Relaxed surfaces of SiRu2AlGe (P4/mmm)

Miller indices refer to the conventional cell with roughly a = 3.0 Å, c = 16.4 Å. A slab's termination, or an adsorbate's site, needn't be the most stable one. Unless it was free, the lattice is the bulk crystal's, which may come from another functional.

A (001) slab with CO added as an adsorbate (Al10CGe10ORu20Si10), relaxed in r2SCAN with the first 25 atoms held:
52
Lattice="2.964 5.928 0 -5.928 2.964 0 0 0 28.3634" pbc="T T F"
Ge 0 0 5.955
Ge -2.964 2.964 5.955
Ge 0 2.964 5.955
Ge -2.964 5.928 5.955
Ge 0 5.928 5.955
Ru -1.482 1.482 7.362
Ru -4.446 4.446 7.362
Ru -1.482 4.446 7.362
Ru 1.482 4.446 7.362
Ru -1.482 7.41 7.362
Al 0 0 8.892
Al -2.964 2.964 8.892
Al 0 2.964 8.892
Al -2.964 5.928 8.892
Al 0 5.928 8.892
Ru -1.482 1.482 10.5
Ru -4.446 4.446 10.5
Ru -1.482 4.446 10.5
Ru 1.482 4.446 10.5
Ru -1.482 7.41 10.5
Si 0 0 11.759
Si -2.964 2.964 11.759
Si 0 2.964 11.759
Si -2.964 5.928 11.759
Si 0 5.928 11.759
Si 0.003 0.007 14.104
Si -2.964 2.973 14.106
Si 0.001 2.968 14.101
Si -2.961 5.927 14.106
Si -0.001 5.929 14.104
Ru -1.481 1.492 15.34
Ru 1.484 4.445 15.341
Ru -4.444 4.448 15.362
Ru -1.481 4.452 15.361
Ru -1.481 7.414 15.364
Al -5.915 2.959 16.956
Al -2.98 2.984 16.984
Al 0.001 2.967 16.976
Al -2.948 5.914 16.985
Al -0.011 5.938 16.954
Ru -1.475 1.483 18.431
Ru 1.476 4.451 18.435
Ru -1.47 4.445 18.545
Ru -4.458 4.451 18.547
Ru -1.482 7.411 18.559
Ge -2.908 2.938 19.911
Ge 0.072 5.922 19.869
Ge 2.892 5.94 19.874
Ge -3.019 5.961 19.918
Ge -0.003 2.963 20.074
C 1.468 5.922 21.588
O 1.464 5.885 22.745
